Relaxed structures from a DFT study of an O vacancy near the interface of Al2O3 on GaN(0001)

They can include metastable forms and reference structures, such as a clean host or a free molecule. Learned potentials proposed many of the starting structures, and made any amorphous part.

A reaction's end (Al52Ga75H5N75O78, charge +1), relaxed in r2SCAN:
285
Lattice="11.4785 0 0 -0.4415 11.47 0 -0.3313 -0.3754 23.6772" pbc="T T T"
N 7.848 5.484 0.041
N 0.784 10.072 0.034
N 8.729 2.446 0.117
N 2.518 3.99 0.063
N 10.941 4.773 0.13
N 6.528 0.158 0.233
N 0.325 1.675 0.191
N 4.738 6.251 0.178
N 6.947 8.542 0.156
N 3.89 9.347 0.196
N 1.672 7.047 0.257
N 10.027 7.824 0.309
N 9.144 10.88 0.283
Ga 5.147 1.469 0.67
Ga 2.149 2.182 0.695
Ga 7.341 3.725 0.679
Ga 2.532 10.613 0.749
Ga 10.465 2.996 0.777
Ga 4.3 4.451 0.751
Ga 1.217 5.225 0.8
Ga 9.562 5.99 0.812
Ga 6.545 6.737 0.781
Ga 3.468 7.555 0.83
Ga 0.33 8.342 0.839
Ga 5.655 9.816 0.833
Ga 10.956 11.325 0.799
Ga 8.288 0.721 0.856
Ga 8.667 9.079 0.894
N 5.175 1.431 2.661
N 2.104 2.191 2.668
N 10.493 2.962 2.726
N 7.385 3.719 2.678
N 4.298 4.478 2.714
N 1.22 5.25 2.743
N 6.522 6.776 2.738
N 2.53 10.612 2.71
N 10.945 11.363 2.74
N 8.279 0.682 2.782
N 9.602 6.003 2.76
N 3.428 7.55 2.763
N 0.345 8.319 2.773
N 8.712 9.082 2.814
N 5.638 9.844 2.768
Ga 3.423 0.926 3.341
Ga 5.63 3.204 3.334
Ga 6.498 0.176 3.368
Ga 0.346 1.687 3.357
Ga 8.717 2.476 3.373
Ga 2.54 3.964 3.361
Ga 10.934 4.738 3.389
Ga 7.83 5.487 3.367
Ga 4.754 6.26 3.362
Ga 1.663 7.031 3.397
Ga 10.048 7.793 3.393
Ga 6.946 8.557 3.41
Ga 3.858 9.346 3.374
Ga 0.786 10.101 3.404
Ga 9.171 10.875 3.401
N 6.511 0.172 5.319
N 3.416 0.926 5.304
N 0.34 1.683 5.318
N 8.733 2.462 5.331
N 5.636 3.213 5.299
N 2.534 3.973 5.323
N 10.935 4.738 5.345
N 7.84 5.504 5.321
N 4.753 6.278 5.319
N 1.656 7.031 5.346
N 10.053 7.796 5.345
N 3.858 9.345 5.326
N 0.776 10.095 5.348
N 9.178 10.87 5.349
N 6.959 8.575 5.353
Ga 5.179 1.437 5.946
Ga 4.309 4.488 5.929
Ga 11.384 -0.093 5.99
Ga 8.284 0.672 5.958
Ga 2.096 2.19 5.971
Ga 10.502 2.953 5.98
Ga 7.399 3.726 5.958
Ga 1.217 5.249 5.987
Ga 9.603 6.012 5.968
Ga 6.524 6.784 5.956
Ga 3.425 7.555 5.952
Ga 0.336 8.31 5.986
Ga 8.738 9.082 5.976
Ga 5.627 9.857 5.953
Ga 2.536 10.618 5.971
N -0.079 -0.102 7.949
N 8.294 0.662 7.913
N 5.172 1.439 7.899
N 2.089 2.192 7.937
N 10.513 2.944 7.947
N 7.407 3.729 7.916
N 4.31 4.501 7.881
N 9.6 6.011 7.923
N 6.537 6.804 7.907
N 3.422 7.564 7.907
N 0.339 8.303 7.944
N 8.758 9.083 7.931
N 5.627 9.869 7.9
N 2.526 10.619 7.924
N 1.21 5.252 7.963
Ga 6.516 0.185 8.533
Ga 8.734 2.441 8.545
Ga 5.629 3.222 8.505
Ga 2.563 3.971 8.536
Ga 4.765 6.292 8.49
Ga 6.97 8.611 8.517
Ga 3.861 9.357 8.531
Ga 3.415 0.922 8.569
Ga 0.342 1.661 8.626
Ga 10.899 4.741 8.579
Ga 7.839 5.519 8.564
Ga 1.671 7.048 8.569
Ga 10.057 7.778 8.584
Ga 0.78 10.075 8.605
Ga 9.191 10.873 8.576
N 4.782 6.316 10.425
N 6.505 0.23 10.479
N 3.4 0.923 10.536
N 8.738 2.446 10.491
N 5.623 3.237 10.451
N 2.593 3.973 10.503
N 7.81 5.525 10.537
N 10.059 7.747 10.542
N 6.977 8.669 10.458
N 3.852 9.378 10.477
N 9.22 10.884 10.527
N 0.343 1.632 10.634
N 10.873 4.741 10.561
N 1.696 7.028 10.563
N 0.789 10.016 10.575
Ga 1.219 5.216 10.999
Ga 5.17 1.483 11.095
Ga 10.474 2.928 11.143
Ga 7.391 3.711 11.058
Ga 4.367 4.552 11.054
Ga 6.517 6.872 11.07
Ga 3.486 7.592 11.068
Ga 8.768 9.109 11.085
Ga 5.622 9.929 11.076
Ga 8.285 0.659 11.182
Ga 2.117 2.21 11.189
Ga 0.33 8.233 11.238
Ga 2.523 10.603 11.187
Ga 9.535 6.016 11.285
Ga -0.513 11.27 11.3
H 8.29 0.587 12.716
O 1.102 5.05 12.841
O 6.597 7.415 12.841
O 7.302 3.336 12.882
O 4.764 4.71 12.919
O 3.912 7.549 12.88
O 9.069 8.981 12.921
O 5.273 10.091 12.907
O 4.937 1.66 12.984
O 1.88 2.474 13.039
O 10.409 3.026 13.096
O -0.247 10.728 13.115
O 2.541 10.855 13.067
O 9.052 6.143 13.155
O 0.226 7.873 13.155
Al 8.158 7.684 13.678
Al 4.616 -0.106 13.757
Al 5.617 3.226 13.752
Al 0.528 3.607 13.773
Al 5.333 8.452 13.763
Al 8.735 2.92 13.898
Al 4.08 6.079 13.878
Al 0.883 6.418 13.929
Al 10.554 9.224 14.049
Al 1.138 11.116 14.318
Al 2.794 2.409 14.574
H 3.199 9.053 14.569
O 2.485 6.248 14.734
O 8.685 1.349 14.757
O -0.222 5.333 14.892
Al 9.388 5.765 14.943
O 6.916 8.702 14.855
O 4.139 3.522 14.981
O 5.094 6.895 15.044
O 4.018 9.396 14.967
O 5.628 0.35 15.114
O 3.16 0.743 15.127
O 9.581 7.666 15.11
O 6.664 2.953 15.241
O 8.954 4.071 15.167
O 0.761 9.556 15.223
O 9.461 10.287 15.211
O 0.485 0.762 15.256
O 1.349 3.158 15.339
Al 10.189 0.547 15.393
Al 7.075 1.174 15.642
O 7.542 5.997 15.735
Al 7.965 9.697 15.931
Al 6.483 7.377 16.138
Al 7.441 4.253 16.28
Al 4.54 0.797 16.533
Al 2.641 6.71 16.471
O 7.352 11.159 16.615
Al 0.642 2.074 16.675
Al 4.301 3.95 16.718
Al 0.008 5.293 16.684
O 10.339 1.629 16.795
O 0.87 6.906 16.771
Al 0.84 8.857 16.85
Al 3.869 9.041 16.781
O 9.833 5.892 16.984
Al 9.509 7.644 17.045
O 7.898 8.339 17.089
O 6.152 1.435 17.256
O 3.796 2.342 17.273
O 5.886 4.505 17.352
O 3.157 5.229 17.354
O 5.313 8.072 17.358
O 10.638 8.938 17.424
O 0.207 3.755 17.517
O 3.958 10.703 17.467
O 8.506 3.876 17.753
Al 9.489 2.481 18.049
Al 7.156 0.37 18.127
O 1.514 1.389 18.109
O 1.525 9.71 18.36
Al 9.046 5.383 18.714
O 8.496 1.21 18.797
Al 3.302 2.292 18.982
O 9.633 7.238 19.035
Al 1.55 -0.082 19.125
Al 5.068 7.654 19.067
Al 10.238 9.321 19.126
Al 5.876 4.614 19.188
O 5.904 10.781 19.267
O -0.624 11.028 19.261
O 10.584 2.238 19.443
Al 0.325 3.524 19.379
O 2.163 3.662 19.383
Al 2.906 5.317 19.364
O 4.625 5.986 19.382
O 1.608 6.607 19.425
O 3.713 8.78 19.376
O 8.67 10.155 19.385
Al 4.102 10.623 19.371
O 10.669 4.981 19.475
O 3.382 0.549 19.564
Al 1.912 8.404 19.649
Al 9.894 0.529 19.691
O 4.821 3.232 19.665
O 7.511 5.199 19.703
Al -0.255 6.678 19.867
O 6.487 8.084 19.942
Al 7.11 9.673 19.879
O 0.088 8.502 20.072
O 1.142 11.128 21.091
O 6.729 2.058 21.344
O 0.523 3.641 21.3
O 3.031 5.143 21.296
O 3.96 10.58 21.314
O 9.351 0.641 21.419
O 3.388 2.253 21.521
O 5.785 4.755 21.529
O 2.025 8.598 21.463
Al 5.236 2.914 21.554
O 8.947 3.848 21.58
O 10.76 6.323 21.59
O 7.233 9.749 21.645
Al 3.143 0.423 21.669
Al 7.582 5.12 21.659
O 8 6.91 21.732
O 4.812 7.623 21.731
O 10.012 9.254 21.739
Al 2.229 3.632 21.844
Al 0.465 9.565 21.77
Al 8.339 2.126 21.913
Al 10.59 4.513 21.93
Al 6.613 8.06 21.902
Al 4.463 5.878 22
Al 3.641 8.973 22.028
Al 8.758 10.479 22.142
Al 9.597 7.525 22.168
H -0.037 1.281 22.847
H 6.237 -0.248 22.89
H 1.343 6.7 22.914
N 3.078 0.491 23.64
N 5.247 2.849 23.642

A reaction's end (Al52Ga75H5N75O78, charge +1), relaxed in r2SCAN:
285
Lattice="11.4785 0 0 -0.4415 11.47 0 -0.3313 -0.3754 23.6772" pbc="T T T"
N 7.862 5.493 0.042
N 0.795 10.084 0.048
N 8.741 2.453 0.116
N 2.525 3.996 0.063
N 10.954 4.778 0.139
N 6.539 0.166 0.239
N 0.334 1.682 0.198
N 4.752 6.258 0.178
N 6.964 8.553 0.159
N 3.909 9.357 0.207
N 1.684 7.054 0.262
N 10.043 7.831 0.309
N 9.156 10.891 0.284
Ga 5.157 1.477 0.675
Ga 2.158 2.188 0.7
Ga 7.352 3.733 0.679
Ga 4.31 4.457 0.749
Ga 10.473 3.001 0.784
Ga 1.23 5.231 0.806
Ga 9.573 6 0.816
Ga 6.558 6.746 0.782
Ga 3.482 7.563 0.83
Ga 0.343 8.35 0.845
Ga 5.671 9.824 0.843
Ga 2.546 10.62 0.757
Ga 10.965 11.333 0.81
Ga 8.297 0.728 0.859
Ga 8.682 9.087 0.896
N 5.178 1.434 2.667
N 2.105 2.193 2.674
N 10.494 2.963 2.732
N 7.388 3.721 2.679
N 4.3 4.479 2.714
N 1.222 5.253 2.748
N 6.525 6.78 2.741
N 2.534 10.614 2.719
N 8.28 0.685 2.785
N 9.605 6.007 2.764
N 3.431 7.553 2.765
N 0.347 8.321 2.779
N 8.715 9.086 2.818
N 5.643 9.847 2.776
N 10.946 11.366 2.751
Ga 3.425 0.929 3.347
Ga 5.632 3.206 3.336
Ga 6.5 0.179 3.374
Ga 0.347 1.689 3.364
Ga 8.717 2.477 3.379
Ga 2.542 3.965 3.364
Ga 10.935 4.741 3.392
Ga 7.832 5.488 3.369
Ga 4.756 6.261 3.362
Ga 1.666 7.033 3.399
Ga 10.05 7.796 3.399
Ga 6.949 8.56 3.417
Ga 3.862 9.348 3.379
Ga 0.788 10.103 3.409
Ga 9.169 10.878 3.409
N 6.504 0.17 5.325
N 3.411 0.922 5.31
N 0.333 1.68 5.325
N 8.723 2.456 5.339
N 5.631 3.21 5.3
N 2.526 3.969 5.327
N 10.928 4.736 5.349
N 7.834 5.501 5.324
N 4.745 6.274 5.319
N 1.649 7.027 5.348
N 3.853 9.342 5.332
N 10.046 7.795 5.352
N 6.951 8.575 5.361
N 0.769 10.091 5.354
N 9.166 10.868 5.359
Ga 4.303 4.483 5.929
Ga 8.269 0.668 5.974
Ga 5.173 1.434 5.953
Ga 2.09 2.185 5.976
Ga 10.492 2.95 5.982
Ga 7.39 3.723 5.963
Ga 1.21 5.246 5.989
Ga 9.595 6.009 5.972
Ga 6.515 6.78 5.955
Ga 3.417 7.552 5.952
Ga 0.329 8.305 5.991
Ga 8.728 9.078 5.985
Ga 5.619 9.859 5.966
Ga 2.53 10.614 5.976
Ga 10.932 11.371 5.992
N 8.265 0.653 7.934
N 5.158 1.433 7.905
N 2.076 2.179 7.944
N 10.494 2.937 7.948
N 7.392 3.722 7.921
N 4.297 4.49 7.878
N 9.586 6.003 7.928
N 6.519 6.795 7.902
N 3.403 7.556 7.905
N 8.738 9.072 7.942
N 5.608 9.872 7.919
N 2.511 10.609 7.93
N -0.101 -0.116 7.95
N 1.195 5.243 7.966
N 0.326 8.294 7.95
Ga 5.613 3.212 8.516
Ga 2.551 3.963 8.533
Ga 4.744 6.283 8.484
Ga 6.943 8.599 8.517
Ga 3.843 9.343 8.541
Ga 6.485 0.188 8.581
Ga 3.409 0.91 8.575
Ga 0.32 1.648 8.614
Ga 8.716 2.434 8.552
Ga 10.883 4.731 8.583
Ga 7.82 5.513 8.564
Ga 1.656 7.037 8.576
Ga 10.044 7.769 8.586
Ga 0.766 10.067 8.605
Ga 9.169 10.865 8.58
N 4.745 6.303 10.407
N 6.446 0.242 10.547
N 3.383 0.898 10.538
N 8.718 2.432 10.497
N 5.605 3.227 10.456
N 2.576 3.956 10.499
N 7.786 5.519 10.536
N 6.934 8.645 10.456
N 3.826 9.35 10.485
N 9.185 10.866 10.535
N 0.306 1.606 10.614
N 10.852 4.728 10.569
N 1.669 7.008 10.575
N 10.042 7.738 10.552
N 0.771 10.004 10.58
Ga 1.201 5.192 11.006
Ga 8.717 9.084 11.046
Ga 2.089 2.181 11.133
Ga 10.454 2.911 11.144
Ga 7.372 3.701 11.053
Ga 4.352 4.543 11.057
Ga 6.467 6.846 11.074
Ga 3.463 7.566 11.093
Ga 5.59 9.91 11.093
Ga 8.251 0.651 11.201
Ga 5.095 1.516 11.206
Ga 0.317 8.223 11.239
Ga 2.515 10.583 11.189
Ga 9.508 6.004 11.282
Ga -0.541 11.246 11.29
H 8.298 0.578 12.735
O 7.314 3.343 12.882
O 4.805 4.799 12.885
O 1.118 4.987 12.856
O 6.498 7.341 12.852
O 3.83 7.487 12.906
O 8.932 8.933 12.888
O 5.259 9.987 12.911
O 4.65 2.03 13.017
O 1.838 2.337 12.976
O 10.427 2.992 13.1
O -0.268 10.651 13.135
O 2.514 10.783 13.074
O 9.029 6.131 13.156
O 0.205 7.875 13.198
Al 0.595 3.488 13.749
Al 8.045 7.613 13.669
Al 5.633 3.364 13.757
Al 5.223 8.382 13.824
Al 8.752 2.928 13.898
Al 4.027 6.028 13.921
Al 0.863 6.368 13.923
Al 10.37 9.166 13.943
Al 4.098 10.896 14.004
Al 3.04 2.363 14.332
Al 1.148 11.219 14.264
O 8.682 1.355 14.756
O 2.434 6.243 14.773
H 1.788 9.063 14.822
O -0.231 5.359 14.919
Al 9.402 5.772 14.945
O 6.909 8.63 14.852
O 5.585 0.443 15.003
O 4.148 3.686 14.974
O 4.13 9.39 15.004
O 3.142 0.706 15.114
O 5.038 6.842 15.105
O 9.603 7.69 15.085
O 6.662 2.99 15.238
O 8.969 4.075 15.168
O 9.456 10.265 15.184
O 0.466 0.696 15.262
O 1.477 3.069 15.255
O 1.099 9.568 15.295
Al 10.171 0.537 15.405
Al 7.049 1.189 15.588
O 7.548 6.001 15.691
Al 7.944 9.663 15.897
Al 6.472 7.349 16.154
Al 7.455 4.263 16.279
Al 4.535 0.816 16.508
Al 2.67 6.709 16.492
O 7.324 11.135 16.547
Al 0.722 2.074 16.618
Al 4.313 3.988 16.719
Al 0.01 5.307 16.698
Al 3.934 9.065 16.716
O 10.383 1.656 16.763
O 0.891 6.903 16.841
O 9.828 5.922 16.973
Al 9.562 7.686 17.026
Al 0.972 8.801 16.991
O 7.933 8.338 17.085
O 6.163 1.423 17.21
O 3.83 2.365 17.25
O 5.91 4.536 17.36
O 3.182 5.251 17.396
O 5.331 8.068 17.378
O 10.725 8.974 17.394
O 0.271 3.755 17.471
O 3.972 10.72 17.459
O 8.53 3.89 17.747
Al 9.511 2.485 18.014
Al 7.17 0.353 18.075
O 1.552 1.395 18.095
O 1.578 9.729 18.439
O 8.524 1.191 18.732
Al 9.07 5.406 18.697
Al 3.32 2.302 18.954
O 9.689 7.29 19.016
Al 1.576 -0.056 19.148
Al 5.088 7.67 19.087
Al 10.274 9.324 19.119
Al 5.9 4.632 19.197
O 5.929 10.789 19.247
Al 0.347 3.533 19.348
O -0.599 11.04 19.259
O 10.593 2.256 19.419
O 2.183 3.666 19.387
O 10.716 5.013 19.41
Al 2.935 5.323 19.377
O 4.652 6.002 19.412
O 3.75 8.795 19.435
O 8.7 10.156 19.371
Al 4.12 10.637 19.364
O 1.649 6.627 19.465
O 3.406 0.57 19.57
Al 9.909 0.537 19.67
O 4.836 3.247 19.659
O 7.544 5.222 19.699
Al 1.959 8.415 19.713
Al -0.217 6.694 19.865
O 6.516 8.097 19.949
Al 7.136 9.687 19.874
O 0.12 8.517 20.092
O 1.6 -0.317 21.107
O 6.747 2.073 21.338
O 0.533 3.656 21.287
O 3.054 5.144 21.305
O 3.986 10.607 21.326
O 9.364 0.654 21.401
O 3.411 2.266 21.537
Al 5.25 2.924 21.549
O 5.812 4.764 21.523
O 2.045 8.622 21.51
O 8.969 3.858 21.577
O 10.766 6.318 21.577
O 7.254 9.768 21.642
Al 3.166 0.441 21.68
Al 7.606 5.133 21.657
O 8.021 6.923 21.736
O 4.837 7.637 21.745
O 10.031 9.267 21.748
Al 2.241 3.638 21.841
Al 0.48 9.588 21.787
Al 8.355 2.136 21.91
Al 10.609 4.514 21.945
Al 6.637 8.076 21.903
Al 4.487 5.888 21.997
Al 3.674 8.996 22.038
Al 8.777 10.496 22.142
Al 9.619 7.535 22.167
H 6.246 -0.242 22.895
H -0.028 1.285 22.854
H 1.356 6.708 22.919
N 5.261 2.856 23.645
N 3.09 0.5 23.65

A reaction's end (Al52Ga75H5N75O78, charge +1), relaxed in r2SCAN:
285
Lattice="11.4785 0 0 -0.4415 11.47 0 -0.3313 -0.3754 23.6772" pbc="T T T"
N 0.783 10.078 0.047
N 8.741 2.447 0.125
N 2.522 3.984 0.069
N 10.951 4.774 0.14
N 7.863 5.487 0.053
N 6.532 0.161 0.24
N 0.329 1.677 0.198
N 4.748 6.248 0.171
N 6.957 8.55 0.164
N 3.898 9.352 0.197
N 1.679 7.048 0.264
N 10.036 7.829 0.321
N 9.149 10.885 0.283
Ga 5.149 1.466 0.671
Ga 2.153 2.179 0.7
Ga 7.351 3.726 0.681
Ga 4.306 4.454 0.746
Ga 2.538 10.613 0.747
Ga 10.473 2.998 0.786
Ga 1.227 5.226 0.805
Ga 9.573 5.994 0.821
Ga 6.55 6.74 0.777
Ga 3.48 7.556 0.82
Ga 0.34 8.344 0.847
Ga 5.659 9.818 0.835
Ga 10.957 11.328 0.806
Ga 8.292 0.721 0.858
Ga 8.674 9.084 0.899
N 5.174 1.431 2.664
N 2.102 2.191 2.673
N 10.495 2.963 2.734
N 7.387 3.719 2.679
N 4.298 4.477 2.712
N 1.221 5.251 2.749
N 6.523 6.776 2.739
N 2.529 10.612 2.712
N 10.944 11.364 2.747
N 8.28 0.682 2.785
N 9.605 6.005 2.769
N 3.429 7.55 2.76
N 0.346 8.32 2.781
N 8.714 9.084 2.82
N 5.639 9.844 2.772
Ga 3.421 0.926 3.339
Ga 5.631 3.205 3.329
Ga 6.498 0.176 3.366
Ga 0.345 1.687 3.362
Ga 8.718 2.476 3.374
Ga 2.541 3.964 3.361
Ga 10.936 4.74 3.395
Ga 7.831 5.488 3.366
Ga 4.754 6.26 3.357
Ga 1.666 7.032 3.397
Ga 10.049 7.795 3.399
Ga 6.947 8.557 3.41
Ga 3.858 9.345 3.37
Ga 0.785 10.102 3.406
Ga 9.171 10.875 3.405
N 6.509 0.171 5.319
N 3.409 0.925 5.302
N 0.333 1.68 5.323
N 8.73 2.462 5.332
N 5.633 3.216 5.294
N 2.526 3.972 5.325
N 7.836 5.503 5.321
N 4.745 6.277 5.315
N 1.65 7.032 5.349
N 3.851 9.344 5.325
N 10.93 4.738 5.353
N 10.049 7.796 5.354
N 6.955 8.572 5.356
N 0.768 10.094 5.353
N 9.175 10.866 5.354
Ga 5.173 1.439 5.932
Ga 4.302 4.487 5.923
Ga 6.515 6.778 5.949
Ga 3.418 7.554 5.949
Ga 5.621 9.856 5.946
Ga 11.378 -0.095 5.995
Ga 8.283 0.672 5.953
Ga 2.088 2.189 5.969
Ga 10.498 2.951 5.982
Ga 7.395 3.726 5.955
Ga 1.212 5.251 5.989
Ga 9.596 6.013 5.972
Ga 0.331 8.31 5.992
Ga 8.732 9.079 5.982
Ga 2.529 10.618 5.966
N 8.296 0.66 7.907
N 5.161 1.443 7.879
N 2.074 2.189 7.936
N 10.507 2.94 7.95
N 7.402 3.727 7.914
N 4.297 4.497 7.875
N 9.587 6.012 7.93
N 6.518 6.792 7.9
N 3.407 7.562 7.906
N 8.744 9.077 7.944
N 5.615 9.867 7.896
N 2.511 10.62 7.92
N -0.092 -0.107 7.958
N 1.198 5.256 7.968
N 0.328 8.305 7.955
Ga 6.511 0.197 8.502
Ga 8.727 2.439 8.544
Ga 5.621 3.22 8.494
Ga 2.549 3.969 8.528
Ga 4.745 6.286 8.486
Ga 6.949 8.592 8.5
Ga 3.844 9.358 8.518
Ga 3.409 0.924 8.556
Ga 0.331 1.654 8.632
Ga 10.885 4.738 8.577
Ga 7.824 5.517 8.567
Ga 1.658 7.051 8.577
Ga 10.049 7.775 8.594
Ga 0.77 10.077 8.612
Ga 9.181 10.868 8.585
N 6.503 0.252 10.434
N 5.615 3.236 10.435
N 4.742 6.305 10.421
N 6.932 8.633 10.443
N 3.395 0.927 10.512
N 8.732 2.441 10.488
N 2.57 3.97 10.493
N 7.786 5.529 10.543
N 3.831 9.383 10.464
N 10.851 4.737 10.553
N 1.675 7.036 10.585
N 10.047 7.747 10.566
N 0.779 10.019 10.591
N 9.203 10.86 10.551
N 0.327 1.611 10.653
Ga 4.348 4.532 11.038
Ga 1.198 5.214 10.991
Ga 5.614 9.951 10.986
Ga 5.16 1.482 11.097
Ga 10.463 2.924 11.148
Ga 7.38 3.704 11.052
Ga 6.466 6.85 11.083
Ga 3.473 7.602 11.069
Ga 8.705 9.079 11.052
Ga 8.265 0.659 11.182
Ga 2.112 2.202 11.174
Ga 2.519 10.622 11.188
Ga 9.514 6.007 11.291
Ga 0.317 8.246 11.26
Ga -0.525 11.244 11.325
H 8.263 0.583 12.715
O 1.035 5.067 12.825
O 5.357 10.195 12.797
O 7.309 3.34 12.874
O 4.752 4.689 12.901
O 6.434 7.323 12.891
O 3.917 7.59 12.888
O 8.824 8.893 12.899
O 4.911 1.688 12.958
O 1.887 2.497 13.013
O 2.52 10.925 13.045
O 10.411 3.034 13.097
O 9.024 6.11 13.165
O 0.157 7.914 13.227
O -0.258 10.577 13.197
Al 5.623 3.208 13.749
Al 7.989 7.542 13.727
Al 5.247 8.646 13.705
Al 4.638 -0.184 13.796
Al 0.539 3.6 13.757
Al 4.09 6.08 13.803
Al 8.738 2.951 13.909
Al 0.88 6.438 13.928
Al 10.265 9.15 13.915
Al 1.204 11.094 14.366
Al 2.821 2.403 14.533
O 2.481 6.229 14.646
O 8.708 1.362 14.742
O 4.176 9.594 14.811
O -0.182 5.385 14.93
O 6.788 8.608 14.876
O 4.176 3.472 15
Al 9.456 5.774 14.952
O 5.633 0.518 15.082
O 3.169 0.762 15.145
O 9.552 7.687 15.081
O 6.717 3.005 15.229
O 8.994 4.096 15.18
O 9.393 10.253 15.176
O 0.479 0.681 15.261
O 1.354 3.117 15.305
O 4.811 6.605 15.325
Al 10.182 0.523 15.394
Al 7.111 1.225 15.634
O 1.512 9.751 15.646
O 7.526 6.032 15.656
Al 7.86 9.669 15.903
Al 6.365 7.303 16.202
Al 3.26 9.714 16.23
Al 7.473 4.291 16.275
Al 3.118 6.643 16.278
Al 4.589 0.958 16.529
O 7.332 11.169 16.575
Al 0.661 2.078 16.668
Al 4.364 3.975 16.724
Al 0.14 5.392 16.711
O 10.352 1.661 16.762
O 1.093 6.976 16.753
H 3.057 8.212 16.869
O 9.906 5.954 16.974
Al 9.476 7.678 17.021
Al 0.849 8.78 16.985
O 7.877 8.359 17.086
O 6.211 1.503 17.259
O 3.823 2.403 17.331
O 5.945 4.513 17.379
O 3.234 5.241 17.374
O 10.642 8.947 17.397
O 3.863 10.865 17.413
O 0.284 3.81 17.505
O 5.294 7.767 17.455
O 8.553 3.92 17.744
Al 9.5 2.495 18.032
Al 7.166 0.372 18.106
O 1.501 1.362 18.083
O 1.579 9.658 18.41
Al 9.074 5.407 18.723
O 8.52 1.204 18.767
O 9.645 7.275 19.044
Al 1.556 -0.081 19.124
Al 3.375 2.313 19.052
Al 5.059 7.634 19.118
Al 10.217 9.293 19.142
Al 5.906 4.629 19.217
O 5.881 10.767 19.205
O -0.619 11.001 19.246
Al 4.076 10.596 19.322
O 10.605 2.248 19.413
Al 0.351 3.536 19.362
O 2.194 3.657 19.399
Al 2.915 5.32 19.383
O 8.66 10.157 19.385
O 10.691 5 19.469
O 4.626 5.957 19.505
O 1.613 6.601 19.456
O 3.719 8.773 19.478
O 3.377 0.547 19.576
Al 9.913 0.53 19.676
O 4.882 3.22 19.699
O 7.546 5.21 19.722
Al 1.937 8.386 19.721
Al -0.241 6.684 19.892
Al 7.09 9.684 19.879
O 6.484 8.095 19.992
O 0.096 8.501 20.084
O 1.138 11.129 21.095
O 0.528 3.639 21.295
O 3.019 5.139 21.328
O 3.969 10.595 21.323
O 9.38 0.65 21.409
O 6.751 2.03 21.365
O 3.399 2.253 21.509
O 2.013 8.595 21.519
Al 5.27 2.908 21.578
O 8.963 3.846 21.589
O 5.818 4.742 21.556
O 10.76 6.32 21.604
O 7.227 9.782 21.649
Al 3.152 0.42 21.663
Al 7.603 5.129 21.675
O 10.012 9.258 21.741
O 8.009 6.919 21.751
O 4.821 7.624 21.767
Al 0.463 9.576 21.788
Al 8.361 2.124 21.921
Al 2.232 3.626 21.851
Al 10.603 4.508 21.942
Al 6.62 8.077 21.907
Al 4.478 5.873 21.977
Al 3.655 8.981 22.018
Al 8.76 10.49 22.139
Al 9.603 7.53 22.182
H 6.242 -0.246 22.896
H -0.035 1.282 22.854
H 1.349 6.702 22.921
N 3.08 0.494 23.641
N 5.256 2.846 23.649
